Relaxed structures from a DFT study of these cases:
- a 2-atom Pt cluster on monolayer WS2
- a single Pt adatom on monolayer WS2
- a 3-atom Pt cluster on monolayer WS2
- a 4-atom Pt cluster on monolayer WS2
- a 5-atom Pt cluster on monolayer WS2
- a 6-atom Pt cluster on monolayer WS2

They can include metastable forms and reference structures, such as a clean host or a free molecule. Learned potentials proposed many of the starting structures, and made any amorphous part.

A slab (Pt4S32W16, net moment 2 μB), relaxed in r2SCAN+rVV10:
52
Lattice="12.6804 0 0 6.3402 10.9816 0 0 0 21.6" pbc="T T F"
S 1.593 0.914 2.024
S 4.747 0.913 2.024
S 7.928 0.922 1.987
S 11.092 0.923 1.987
S 3.17 3.662 2.012
S 6.34 3.662 2
S 9.511 3.664 2.005
S 12.681 3.662 2.001
S 4.765 6.409 1.985
S 7.927 6.402 2.001
S 11.095 6.401 2.001
S 14.255 6.409 1.986
S 6.343 9.145 1.985
S 12.678 9.144 1.986
S 9.511 9.157 2.031
S 15.85 9.153 1.986
W 9.51 0.004 3.549
W 15.851 5.515 3.542
W 12.7 10.968 3.546
W 19.001 10.968 3.546
W 7.924 2.746 3.562
W 11.097 2.746 3.563
W 4.762 2.759 3.574
W 14.258 2.759 3.575
W 6.34 5.49 3.563
W 9.51 5.492 3.568
W 12.681 5.49 3.563
W 4.755 8.236 3.55
W 7.912 8.226 3.565
W 11.109 8.226 3.565
W 14.266 8.236 3.551
W 9.51 10.978 3.6
S 1.532 0.917 5.119
S 4.808 0.915 5.118
S 7.931 0.91 5.118
S 11.089 0.91 5.118
S 3.171 3.705 5.14
S 6.346 3.666 5.134
S 9.51 3.658 5.126
S 12.674 3.666 5.135
S 4.75 6.414 5.117
S 7.92 6.401 5.131
S 11.101 6.4 5.131
S 14.271 6.414 5.118
S 6.327 9.146 5.123
S 9.509 9.1 5.149
S 12.694 9.146 5.123
S 15.851 9.152 5.11
Pt 3.187 3.111 7.232
Pt 1.835 0.886 7.319
Pt 4.505 0.867 7.319
Pt 9.494 9.656 7.264

A slab (Pt4S32W16, net moment 2 μB), relaxed in r2SCAN+rVV10:
52
Lattice="12.6804 0 0 6.3402 10.9816 0 0 0 21.6" pbc="T T F"
S 1.585 0.914 2.005
S 4.748 0.914 1.993
S 7.929 0.915 1.986
S 11.102 0.916 1.997
S 3.166 3.654 1.991
S 6.336 3.66 1.988
S 9.512 3.65 1.983
S 12.681 3.659 1.999
S 4.759 6.41 1.986
S 7.916 6.414 1.986
S 11.094 6.405 2.012
S 14.264 6.411 2.023
S 12.685 9.148 2.023
S 15.849 9.148 2.027
S 6.346 9.153 2
S 9.509 9.152 2.002
W 7.924 2.746 3.549
W 3.189 5.481 3.549
W 9.49 5.478 3.541
W 0 -0.001 3.567
W 6.342 0.022 3.553
W 9.515 0.017 3.562
W 4.752 2.744 3.554
W 11.096 2.745 3.56
W 14.264 2.746 3.565
W 6.339 5.491 3.552
W 12.675 5.476 3.574
W 4.773 8.23 3.563
W 7.926 8.236 3.564
W 11.08 8.236 3.572
W 14.27 8.235 3.594
W 9.509 10.98 3.566
S 1.585 0.916 5.128
S 4.754 0.924 5.124
S 7.928 0.931 5.122
S 11.098 0.923 5.128
S 3.176 3.659 5.121
S 6.34 3.661 5.112
S 9.502 3.66 5.115
S 12.677 3.653 5.134
S 4.764 6.399 5.124
S 7.922 6.396 5.117
S 11.056 6.379 5.135
S 14.286 6.363 5.127
S 6.347 9.15 5.131
S 9.503 9.153 5.136
S 12.656 9.196 5.115
S 15.893 9.185 5.141
Pt 11.427 6.876 7.21
Pt 14.018 6.917 7.231
Pt 15.299 9.146 7.222
Pt 12.682 9.176 7.418

A slab (Pt4S32W16, net moment 2 μB), relaxed in r2SCAN+rVV10:
52
Lattice="12.6804 0 0 6.3402 10.9816 0 0 0 21.6" pbc="T T F"
S 1.585 0.913 2.02
S 4.761 0.912 1.99
S 7.925 0.917 1.999
S 11.09 0.912 1.99
S 3.172 3.662 2.02
S 6.348 3.666 1.996
S 9.503 3.666 1.996
S 12.678 3.662 2.02
S 4.763 6.41 1.996
S 7.925 6.406 2.006
S 11.087 6.41 1.996
S 14.266 6.413 1.99
S 6.341 9.143 1.996
S 9.51 9.143 1.996
S 12.679 9.15 1.999
S 15.852 9.15 1.999
W 6.34 0 3.559
W 9.51 0 3.559
W 1.585 2.745 3.58
W 4.775 2.738 3.557
W 7.925 2.749 3.563
W 11.075 2.738 3.557
W 6.339 5.49 3.566
W 9.511 5.49 3.566
W 12.677 5.512 3.557
W 15.854 5.511 3.558
W 4.758 8.234 3.563
W 7.925 8.237 3.566
W 11.092 8.234 3.563
W 14.265 8.236 3.559
W 9.527 10.968 3.557
W 19.004 10.968 3.558
S 1.585 0.869 5.115
S 4.76 0.913 5.126
S 7.925 0.914 5.123
S 11.091 0.913 5.126
S 3.21 3.683 5.115
S 6.343 3.659 5.129
S 9.507 3.659 5.129
S 12.641 3.684 5.115
S 4.755 6.41 5.129
S 7.926 6.406 5.129
S 11.096 6.409 5.129
S 14.265 6.411 5.126
S 6.337 9.15 5.129
S 9.514 9.15 5.129
S 12.682 9.152 5.123
S 15.85 9.152 5.123
Pt 1.585 1.228 7.267
Pt 2.9 3.504 7.267
Pt 12.949 3.506 7.267
Pt 14.264 2.746 9.316

A slab (Pt4S32W16, net moment 2 μB), relaxed in PBEsol:
52
Lattice="12.5852 0 0 6.2926 10.8991 0 0 0 21.4378" pbc="T T F"
S 1.586 0.906 1.999
S 4.707 0.906 1.999
S 7.867 0.916 1.954
S 11.011 0.916 1.954
S 3.147 3.632 1.98
S 6.29 3.632 1.968
S 9.439 3.636 1.97
S 12.588 3.633 1.968
S 4.73 6.361 1.951
S 7.867 6.354 1.968
S 11.011 6.354 1.968
S 14.148 6.361 1.951
S 6.297 9.077 1.953
S 9.439 9.094 2.006
S 12.581 9.077 1.953
S 15.731 9.085 1.951
W 9.439 0.003 3.52
W 7.864 2.725 3.534
W 11.014 2.725 3.534
W 6.292 5.449 3.534
W 12.586 5.449 3.534
W 9.439 5.45 3.539
W 15.731 5.473 3.514
W 4.719 8.174 3.521
W 7.851 8.164 3.539
W 11.027 8.164 3.539
W 14.159 8.174 3.521
W 12.604 10.886 3.521
W 18.859 10.886 3.521
W 3.146 -0.001 3.588
W 4.725 2.738 3.55
W 14.153 2.738 3.55
S 1.515 0.911 5.109
S 4.779 0.911 5.109
S 7.874 0.903 5.094
S 11.004 0.903 5.094
S 6.3 3.639 5.111
S 9.439 3.63 5.101
S 12.578 3.639 5.111
S 3.147 3.681 5.119
S 4.713 6.366 5.092
S 7.859 6.351 5.107
S 11.018 6.351 5.107
S 14.164 6.366 5.092
S 9.439 9.023 5.129
S 6.277 9.076 5.101
S 12.601 9.076 5.101
S 15.732 9.083 5.085
Pt 3.146 3.063 7.209
Pt 1.822 0.845 7.298
Pt 4.473 0.844 7.298
Pt 9.442 9.548 7.25

A slab (Pt4S32W16, net moment 2 μB), relaxed in rev-vdW-DF2:
52
Lattice="12.6932 0 0 6.3466 10.9926 0 0 0 21.6218" pbc="T T F"
S 1.598 0.914 2.017
S 4.749 0.914 2.017
S 7.936 0.923 1.976
S 11.104 0.923 1.976
S 3.173 3.665 2.002
S 6.345 3.664 1.991
S 9.52 3.668 1.994
S 12.695 3.664 1.99
S 4.77 6.415 1.974
S 7.935 6.408 1.991
S 11.105 6.409 1.991
S 14.27 6.415 1.974
S 6.349 9.154 1.975
S 9.52 9.17 2.025
S 12.69 9.154 1.975
S 15.866 9.162 1.975
W 15.866 5.521 3.545
W 12.713 10.979 3.55
W 19.02 10.98 3.549
W 3.173 -0.001 3.614
W 9.52 0.003 3.552
W 7.932 2.748 3.566
W 11.108 2.748 3.565
W 4.767 2.761 3.579
W 14.274 2.761 3.579
W 6.346 5.496 3.565
W 9.52 5.498 3.571
W 12.694 5.496 3.565
W 4.759 8.244 3.553
W 7.918 8.234 3.569
W 11.121 8.234 3.569
W 14.281 8.244 3.553
S 1.53 0.918 5.142
S 4.817 0.918 5.142
S 7.941 0.91 5.134
S 11.1 0.91 5.134
S 9.52 3.661 5.142
S 4.754 6.421 5.133
S 7.927 6.406 5.147
S 11.113 6.406 5.147
S 14.286 6.421 5.133
S 6.331 9.155 5.139
S 12.709 9.154 5.139
S 15.867 9.161 5.126
S 3.174 3.709 5.155
S 6.354 3.67 5.151
S 12.687 3.67 5.151
S 9.52 9.105 5.165
Pt 3.172 3.108 7.282
Pt 9.524 9.635 7.317
Pt 1.834 0.864 7.367
Pt 4.514 0.864 7.367

A slab (Pt4S32W16, net moment 2 μB), relaxed in PBEsol:
52
Lattice="12.5852 0 0 6.2926 10.8991 0 0 0 21.4378" pbc="T T F"
S 1.573 0.905 1.99
S 4.724 0.905 1.959
S 7.866 0.91 1.966
S 11.007 0.905 1.958
S 3.149 3.634 1.99
S 6.299 3.638 1.964
S 9.432 3.638 1.964
S 12.583 3.634 1.99
S 4.727 6.361 1.964
S 7.866 6.358 1.974
S 11.005 6.361 1.964
S 14.158 6.364 1.959
S 6.294 9.075 1.964
S 9.438 9.074 1.964
S 12.583 9.081 1.967
S 15.733 9.081 1.966
W 6.292 0 3.532
W 9.439 0 3.532
W 4.739 2.717 3.532
W 7.866 2.728 3.535
W 10.993 2.717 3.532
W 6.292 5.449 3.539
W 9.44 5.449 3.539
W 12.582 5.47 3.532
W 15.735 5.47 3.532
W 4.722 8.173 3.535
W 7.866 8.175 3.539
W 11.009 8.172 3.535
W 14.158 8.174 3.532
W 9.455 10.886 3.532
W 18.862 10.886 3.532
W 1.573 2.725 3.555
S 1.573 0.862 5.095
S 4.724 0.906 5.105
S 7.866 0.907 5.099
S 11.007 0.906 5.104
S 6.296 3.632 5.106
S 9.435 3.632 5.106
S 3.186 3.656 5.095
S 12.546 3.656 5.095
S 4.72 6.362 5.106
S 7.866 6.358 5.105
S 11.011 6.362 5.106
S 14.158 6.363 5.105
S 6.289 9.08 5.106
S 9.442 9.08 5.106
S 12.586 9.083 5.099
S 15.73 9.083 5.099
Pt 1.573 1.212 7.242
Pt 2.884 3.481 7.242
Pt 12.847 3.482 7.242
Pt 1.573 2.725 9.29

A slab (Pt4S32W16, net moment 2 μB), relaxed in rev-vdW-DF2:
52
Lattice="12.6932 0 0 6.3466 10.9926 0 0 0 21.6218" pbc="T T F"
S 1.587 0.916 2.011
S 4.767 0.912 1.98
S 7.933 0.918 1.99
S 11.1 0.912 1.98
S 3.173 3.664 2.011
S 6.354 3.669 1.987
S 9.512 3.669 1.987
S 12.693 3.664 2.011
S 4.768 6.417 1.987
S 7.933 6.412 1.997
S 11.098 6.417 1.987
S 14.28 6.42 1.98
S 6.347 9.151 1.987
S 9.52 9.151 1.987
S 12.691 9.159 1.99
S 15.868 9.159 1.99
W 6.346 0 3.564
W 9.52 0 3.563
W 1.587 2.748 3.588
W 4.779 2.74 3.56
W 11.087 2.74 3.56
W 7.933 2.752 3.567
W 6.346 5.496 3.57
W 9.521 5.496 3.57
W 12.69 5.517 3.56
W 15.87 5.517 3.56
W 4.763 8.243 3.567
W 7.933 8.246 3.57
W 11.103 8.243 3.567
W 14.28 8.244 3.564
W 9.536 10.98 3.56
W 19.023 10.98 3.56
S 1.587 0.869 5.132
S 4.763 0.914 5.142
S 7.934 0.914 5.139
S 11.103 0.914 5.142
S 3.214 3.688 5.132
S 6.349 3.662 5.146
S 9.518 3.662 5.146
S 12.652 3.688 5.132
S 4.759 6.415 5.146
S 7.933 6.412 5.145
S 11.107 6.415 5.146
S 14.28 6.416 5.142
S 6.344 9.16 5.146
S 9.523 9.16 5.146
S 12.694 9.161 5.14
S 15.865 9.162 5.14
Pt 1.587 1.218 7.306
Pt 2.912 3.514 7.306
Pt 12.954 3.514 7.306
Pt 1.586 2.748 9.371

A slab (Pt5S32W16, net moment 2 μB), relaxed in r2SCAN+rVV10:
53
Lattice="12.6804 0 0 6.3402 10.9816 0 0 0 21.6" pbc="T T F"
S 1.59 0.912 2.007
S 4.748 0.918 2.005
S 7.916 0.922 1.986
S 11.108 0.918 1.986
S 12.684 3.649 1.986
S 3.173 3.652 1.998
S 6.338 3.654 1.997
S 9.509 3.662 1.994
S 4.765 6.401 2
S 7.93 6.412 1.996
S 11.085 6.412 1.987
S 14.268 6.407 2.023
S 15.853 9.15 2.022
S 6.35 9.153 1.998
S 9.505 9.156 2.005
S 12.679 9.152 2.031
W 9.511 0.029 3.545
W 12.655 5.474 3.545
W 6.336 0.02 3.566
W 1.585 2.745 3.563
W 4.752 2.745 3.567
W 7.924 2.743 3.556
W 11.098 2.743 3.552
W 3.188 5.475 3.563
W 6.349 5.486 3.554
W 9.511 5.492 3.557
W 4.777 8.226 3.562
W 7.924 8.238 3.567
W 11.076 8.228 3.568
W 14.263 8.237 3.587
W 6.34 10.98 3.563
W 9.51 10.98 3.572
S 1.582 0.917 5.128
S 4.755 0.922 5.134
S 7.929 0.923 5.124
S 11.095 0.922 5.118
S 3.17 3.659 5.13
S 6.345 3.662 5.123
S 9.512 3.659 5.115
S 12.674 3.658 5.118
S 14.239 6.349 5.103
S 4.77 6.398 5.147
S 7.927 6.401 5.124
S 11.091 6.397 5.124
S 9.504 9.15 5.135
S 6.343 9.153 5.13
S 12.646 9.173 5.128
S 15.887 9.202 5.103
Pt 4.146 6.74 7.202
Pt 14.211 6.666 7.275
Pt 13.002 8.973 7.291
Pt 15.612 9.059 7.275
Pt 14.328 8.201 9.321

A slab (Pt5S32W16, net moment 2 μB), relaxed in r2SCAN+rVV10:
53
Lattice="12.6804 0 0 6.3402 10.9816 0 0 0 21.6" pbc="T T F"
S 1.579 0.912 2.025
S 4.755 0.907 2.003
S 7.931 0.912 2.025
S 11.096 0.913 2.018
S 3.161 3.664 1.98
S 6.349 3.664 1.98
S 9.518 3.656 2.003
S 12.673 3.656 2.003
S 4.755 6.414 1.987
S 7.927 6.4 1.985
S 11.095 6.395 1.987
S 14.263 6.4 1.985
S 9.505 9.15 2.005
S 6.332 9.163 1.999
S 12.686 9.15 2.006
S 15.859 9.163 1.999
W 4.755 2.768 3.533
W 3.171 5.492 3.548
W 6.34 5.492 3.547
W 7.908 8.225 3.549
W 14.284 8.225 3.549
W 11.095 2.744 3.578
W 7.926 2.759 3.565
W 14.265 2.759 3.564
W 9.512 5.49 3.559
W 12.679 5.49 3.558
W 4.755 8.236 3.562
W 11.096 8.214 3.553
W 9.506 10.976 3.574
W 12.684 10.976 3.574
W 15.859 10.979 3.584
W 19.013 10.979 3.584
S 4.754 0.961 5.085
S 3.177 3.674 5.116
S 6.333 3.674 5.116
S 9.508 3.67 5.132
S 12.683 3.67 5.132
S 4.755 6.402 5.114
S 7.918 6.402 5.117
S 11.095 6.4 5.124
S 14.273 6.402 5.117
S 6.337 9.138 5.134
S 9.498 9.107 5.122
S 12.694 9.108 5.123
S 15.854 9.138 5.134
S 1.575 0.943 5.152
S 7.935 0.944 5.152
S 11.095 0.917 5.151
Pt 2.157 0.771 7.248
Pt 7.346 0.792 7.25
Pt 9.828 9.533 7.258
Pt 12.376 9.542 7.259
Pt 4.752 0.939 7.38

A slab (Pt5S32W16, net moment 2 μB), relaxed in r2SCAN+rVV10:
53
Lattice="12.6804 0 0 6.3402 10.9816 0 0 0 21.6" pbc="T T F"
S 1.583 0.915 1.991
S 4.76 0.904 1.983
S 7.929 0.907 1.997
S 11.092 0.908 1.995
S 3.159 3.666 1.985
S 6.343 3.661 2.021
S 9.518 3.656 2
S 12.684 3.667 1.995
S 4.753 6.408 2.031
S 7.926 6.403 2.021
S 11.104 6.407 1.996
S 14.26 6.411 2.003
S 12.686 9.149 2.004
S 6.33 9.158 1.986
S 9.522 9.153 1.983
S 15.845 9.154 2.005
W 4.73 2.729 3.543
W 7.927 8.265 3.544
W 9.515 10.979 3.549
W 6.342 0 3.563
W 9.508 -0.001 3.569
W 1.585 2.747 3.556
W 7.943 2.73 3.564
W 11.105 2.74 3.554
W 6.338 5.492 3.588
W 9.533 5.483 3.564
W 12.68 5.494 3.567
W 15.832 5.483 3.567
W 11.097 8.236 3.561
W 14.267 8.236 3.572
W 17.433 8.257 3.57
W 6.339 10.98 3.557
S 1.588 0.914 5.115
S 4.748 0.912 5.119
S 7.924 0.912 5.134
S 11.101 0.916 5.126
S 6.311 3.603 5.105
S 3.165 3.651 5.125
S 9.527 3.651 5.145
S 12.682 3.656 5.124
S 4.72 6.426 5.131
S 11.098 6.409 5.132
S 14.259 6.404 5.137
S 7.962 6.457 5.104
S 6.347 9.161 5.127
S 9.51 9.159 5.119
S 12.677 9.153 5.129
S 15.848 9.157 5.138
Pt 8.92 3.993 7.194
Pt 6.295 3.917 7.276
Pt 5.079 6.22 7.296
Pt 7.685 6.311 7.274
Pt 6.409 5.451 9.324

A slab (Pt5S32W16, net moment 2 μB), relaxed in PBEsol:
53
Lattice="12.5852 0 0 6.2926 10.8991 0 0 0 21.4378" pbc="T T F"
S 3.138 3.634 1.948
S 6.301 3.634 1.948
S 1.571 0.904 1.995
S 4.72 0.896 1.983
S 7.868 0.904 1.995
S 11.012 0.905 1.983
S 9.446 3.628 1.968
S 12.578 3.628 1.969
S 4.719 6.365 1.952
S 7.868 6.353 1.951
S 11.012 6.35 1.955
S 14.156 6.353 1.951
S 6.286 9.095 1.965
S 9.436 9.085 1.98
S 12.589 9.085 1.98
S 15.738 9.095 1.965
W 4.719 2.747 3.511
W 7.866 2.737 3.537
W 11.012 2.723 3.546
W 14.158 2.737 3.537
W 9.441 5.449 3.528
W 12.583 5.449 3.528
W 3.147 5.451 3.517
W 6.292 5.451 3.517
W 4.719 8.174 3.53
W 7.848 8.163 3.522
W 11.012 8.154 3.531
W 14.177 8.163 3.522
W 9.434 10.894 3.559
W 12.591 10.894 3.559
W 15.739 10.897 3.556
W 18.871 10.897 3.556
S 1.557 0.94 5.133
S 7.883 0.941 5.133
S 11.012 0.912 5.124
S 4.72 0.959 5.079
S 3.152 3.648 5.093
S 6.287 3.648 5.093
S 9.438 3.643 5.105
S 12.586 3.643 5.105
S 4.72 6.354 5.087
S 7.858 6.352 5.091
S 11.012 6.351 5.101
S 14.166 6.353 5.091
S 9.423 9.035 5.107
S 12.601 9.035 5.107
S 6.287 9.068 5.108
S 15.737 9.068 5.108
Pt 2.143 0.768 7.227
Pt 7.294 0.774 7.227
Pt 9.742 9.453 7.24
Pt 12.287 9.457 7.239
Pt 4.718 0.917 7.356

A slab (Pt5S32W16, net moment 2 μB), relaxed in rev-vdW-DF2:
53
Lattice="12.6932 0 0 6.3466 10.9926 0 0 0 21.6218" pbc="T T F"
S 1.583 0.913 2.016
S 4.76 0.905 1.999
S 7.937 0.913 2.016
S 11.106 0.914 2.007
S 3.164 3.667 1.97
S 6.355 3.667 1.971
S 9.527 3.66 1.993
S 12.686 3.659 1.993
S 4.76 6.42 1.976
S 7.936 6.407 1.975
S 11.107 6.402 1.978
S 14.278 6.407 1.975
S 6.339 9.172 1.987
S 9.515 9.161 1.998
S 12.698 9.161 1.998
S 15.874 9.173 1.987
W 4.76 2.771 3.538
W 11.107 2.746 3.58
W 7.933 2.761 3.568
W 14.28 2.761 3.568
W 3.174 5.498 3.55
W 6.346 5.499 3.55
W 9.521 5.496 3.561
W 12.692 5.496 3.561
W 4.76 8.244 3.563
W 7.914 8.232 3.551
W 11.107 8.223 3.558
W 14.299 8.233 3.552
W 9.515 10.987 3.584
W 12.698 10.987 3.584
W 15.874 10.99 3.587
W 19.032 10.99 3.586
S 4.76 0.964 5.109
S 3.181 3.679 5.132
S 6.339 3.679 5.132
S 9.518 3.674 5.147
S 12.696 3.674 5.147
S 4.76 6.409 5.129
S 7.925 6.409 5.133
S 11.107 6.407 5.141
S 14.288 6.409 5.133
S 6.342 9.146 5.148
S 9.506 9.116 5.141
S 12.707 9.116 5.141
S 15.871 9.146 5.148
S 1.575 0.945 5.169
S 7.945 0.945 5.17
S 11.107 0.918 5.166
Pt 2.155 0.773 7.298
Pt 7.366 0.773 7.299
Pt 9.82 9.524 7.31
Pt 12.394 9.526 7.31
Pt 4.759 0.925 7.422

A slab (Pt5S32W16, net moment 2 μB), relaxed in PBEsol:
53
Lattice="12.5852 0 0 6.2926 10.8991 0 0 0 21.4378" pbc="T T F"
S 1.571 0.909 1.96
S 4.725 0.898 1.953
S 7.869 0.902 1.966
S 11.009 0.9 1.963
S 3.137 3.639 1.954
S 6.297 3.633 1.994
S 9.444 3.63 1.967
S 12.59 3.639 1.962
S 4.718 6.36 2.001
S 7.868 6.354 1.994
S 11.018 6.358 1.966
S 14.153 6.362 1.971
S 6.281 9.087 1.955
S 9.45 9.084 1.953
S 12.59 9.08 1.972
S 15.727 9.085 1.972
W 6.294 0 3.535
W 9.437 0 3.54
W 1.574 2.726 3.528
W 4.695 2.709 3.519
W 7.886 2.711 3.54
W 11.021 2.72 3.525
W 9.461 5.439 3.54
W 15.713 5.442 3.541
W 12.584 5.452 3.539
W 7.867 8.203 3.519
W 11.012 8.173 3.534
W 14.159 8.174 3.542
W 17.302 8.194 3.544
W 6.292 10.897 3.529
W 9.443 10.897 3.522
W 6.29 5.451 3.564
S 1.576 0.907 5.091
S 4.713 0.904 5.096
S 7.865 0.904 5.11
S 11.018 0.91 5.099
S 3.142 3.625 5.103
S 6.265 3.577 5.087
S 9.458 3.622 5.127
S 12.586 3.627 5.099
S 4.68 6.379 5.111
S 7.901 6.41 5.087
S 11.015 6.361 5.109
S 14.151 6.357 5.112
S 6.299 9.091 5.104
S 9.439 9.09 5.095
S 12.583 9.084 5.104
S 15.728 9.09 5.113
Pt 8.837 3.979 7.177
Pt 6.237 3.888 7.253
Pt 5.014 6.188 7.269
Pt 7.618 6.277 7.253
Pt 6.339 5.422 9.298

A slab (Pt5S32W16, net moment 2 μB), relaxed in rev-vdW-DF2:
53
Lattice="12.6932 0 0 6.3466 10.9926 0 0 0 21.6218" pbc="T T F"
S 1.586 0.917 1.982
S 4.764 0.906 1.977
S 7.936 0.909 1.987
S 11.104 0.91 1.985
S 3.164 3.67 1.977
S 6.349 3.666 2.014
S 9.528 3.659 1.987
S 12.697 3.67 1.985
S 4.759 6.413 2.022
S 7.933 6.41 2.014
S 11.114 6.414 1.987
S 14.275 6.417 1.994
S 6.338 9.165 1.977
S 9.53 9.162 1.977
S 12.698 9.158 1.996
S 15.86 9.162 1.994
W 6.348 0 3.566
W 9.518 0 3.569
W 1.588 2.749 3.559
W 4.735 2.732 3.551
W 7.953 2.734 3.567
W 11.116 2.743 3.557
W 6.345 5.497 3.595
W 9.542 5.486 3.567
W 12.692 5.498 3.569
W 15.847 5.488 3.571
W 11.107 8.243 3.566
W 14.281 8.244 3.575
W 7.935 8.274 3.551
W 17.451 8.265 3.571
W 6.346 10.991 3.559
W 9.524 10.99 3.555
S 1.588 0.915 5.131
S 4.753 0.912 5.136
S 7.934 0.913 5.147
S 11.112 0.917 5.139
S 6.322 3.608 5.123
S 3.166 3.655 5.143
S 12.695 3.659 5.139
S 4.722 6.434 5.147
S 11.109 6.414 5.147
S 7.97 6.461 5.123
S 6.351 9.171 5.143
S 9.52 9.168 5.136
S 12.691 9.162 5.145
S 9.535 3.656 5.163
S 14.272 6.41 5.152
S 15.865 9.168 5.152
Pt 8.928 4.005 7.249
Pt 6.297 3.914 7.318
Pt 5.061 6.239 7.331
Pt 7.693 6.329 7.318
Pt 6.397 5.467 9.378

A slab (Pt6S32W16, net moment 2 μB), relaxed in r2SCAN+rVV10:
54
Lattice="12.6804 0 0 6.3402 10.9816 0 0 0 21.6" pbc="T T F"
S 1.587 0.91 1.992
S 4.755 0.912 2
S 7.924 0.914 1.997
S 11.092 0.915 1.99
S 3.167 3.662 2.029
S 6.347 3.657 2.003
S 9.509 3.658 1.989
S 12.67 3.653 1.979
S 4.753 6.4 2.014
S 7.927 6.413 1.991
S 11.091 6.414 1.991
S 14.267 6.406 2.03
S 6.351 9.151 1.99
S 9.511 9.151 2.006
S 12.678 9.151 2.002
S 15.847 9.159 2.005
W 11.095 2.745 3.549
W 3.169 0.002 3.564
W 6.339 0 3.564
W 9.511 0.013 3.56
W 4.77 2.731 3.566
W 7.936 2.74 3.558
W 14.229 2.736 3.554
W 6.359 5.487 3.556
W 9.509 5.49 3.552
W 12.655 5.465 3.551
W 15.848 5.492 3.597
W 7.924 8.236 3.564
W 11.096 8.235 3.567
W 14.259 8.255 3.571
W 17.443 8.253 3.551
W 6.339 10.98 3.552
S 1.576 0.91 5.121
S 4.758 0.907 5.132
S 7.926 0.916 5.131
S 11.101 0.921 5.12
S 3.165 3.606 5.113
S 6.362 3.658 5.137
S 9.518 3.663 5.119
S 4.799 6.433 5.1
S 7.939 6.403 5.123
S 11.088 6.399 5.121
S 14.214 6.428 5.119
S 6.343 9.162 5.122
S 9.511 9.154 5.124
S 12.673 9.161 5.135
S 15.867 9.168 5.137
S 12.676 3.662 5.156
Pt 13.461 4.123 7.207
Pt 3.32 3.979 7.278
Pt 5.858 4.06 7.282
Pt 14.652 6.373 7.294
Pt 15.999 8.53 7.27
Pt 4.674 6.341 7.359

A slab (Pt6S32W16, net moment 2 μB), relaxed in r2SCAN+rVV10:
54
Lattice="12.6804 0 0 6.3402 10.9816 0 0 0 21.6" pbc="T T F"
S 1.591 0.919 1.989
S 4.747 0.92 1.991
S 7.928 0.911 2.027
S 11.087 0.91 2.014
S 3.173 3.662 2.004
S 6.337 3.664 2.001
S 9.507 3.668 2.001
S 12.688 3.664 1.988
S 4.757 6.402 2.001
S 7.922 6.404 1.996
S 11.095 6.403 1.989
S 14.266 6.397 1.991
S 6.345 9.145 2.002
S 12.669 9.145 1.975
S 9.507 9.153 1.989
S 15.849 9.156 2.028
W 11.095 8.236 3.547
W 3.17 0.001 3.558
W 9.509 0 3.601
W 1.585 2.746 3.559
W 4.757 2.745 3.566
W 7.921 2.763 3.568
W 11.103 2.764 3.552
W 3.171 5.492 3.566
W 6.34 5.491 3.568
W 9.511 5.503 3.558
W 12.681 5.491 3.557
W 4.769 8.224 3.568
W 7.936 8.231 3.558
W 14.231 8.227 3.55
W 6.36 10.979 3.553
W 12.656 10.956 3.55
S 1.594 0.915 5.124
S 4.751 0.91 5.124
S 7.871 0.937 5.119
S 11.141 0.943 5.103
S 3.168 3.659 5.125
S 6.336 3.665 5.135
S 9.524 3.676 5.136
S 12.685 3.668 5.124
S 4.757 6.399 5.135
S 7.93 6.408 5.129
S 11.099 6.413 5.121
S 14.258 6.404 5.123
S 15.841 9.094 5.118
S 6.36 9.155 5.137
S 9.518 9.15 5.122
S 12.676 9.149 5.154
Pt 13.458 9.603 7.203
Pt 8.292 0.884 7.291
Pt 9.638 3.041 7.276
Pt 16.002 9.486 7.286
Pt 5.863 9.571 7.278
Pt 11.005 0.863 7.358

A slab (Pt6S32W16, net moment 2 μB), relaxed in r2SCAN+rVV10:
54
Lattice="12.6804 0 0 6.3402 10.9816 0 0 0 21.6" pbc="T T F"
S 9.522 9.156 1.934
S 1.579 0.934 1.998
S 4.777 0.94 2
S 7.931 0.935 2.009
S 11.079 0.937 1.999
S 12.687 3.643 2.026
S 3.161 3.653 2.024
S 6.347 3.669 2.023
S 9.51 3.665 2.034
S 4.75 6.38 1.998
S 7.927 6.382 2.014
S 11.096 6.374 2.006
S 14.269 6.39 2.002
S 6.313 9.158 1.961
S 12.693 9.156 1.973
S 15.833 9.159 1.982
W 3.178 0 3.519
W 12.669 0.005 3.537
W 11.104 8.233 3.519
W 17.409 8.225 3.531
W 7.924 8.251 3.501
W 9.508 0.002 3.563
W 1.588 2.734 3.6
W 11.094 2.747 3.591
W 4.76 2.763 3.579
W 7.924 2.753 3.593
W 3.168 5.487 3.577
W 6.333 5.495 3.584
W 9.513 5.494 3.597
W 12.694 5.477 3.571
W 14.26 8.232 3.551
W 12.692 10.977 3.557
S 9.52 9.151 5.031
S 4.776 0.912 5.122
S 7.927 0.905 5.136
S 11.098 0.902 5.13
S 4.745 6.42 5.134
S 11.124 6.421 5.128
S 14.268 6.413 5.134
S 6.307 9.144 5.057
S 12.672 9.143 5.111
S 15.843 9.145 5.115
S 1.585 0.841 5.157
S 3.173 3.662 5.153
S 6.34 3.672 5.156
S 9.511 3.665 5.163
S 12.684 3.656 5.157
S 7.929 6.471 5.159
Pt 8.5 10.765 7.149
Pt 8.492 7.435 7.159
Pt 4.528 0.513 7.274
Pt 10.876 6.633 7.349
Pt 6.585 9.105 7.273
Pt 10.243 9.061 7.953
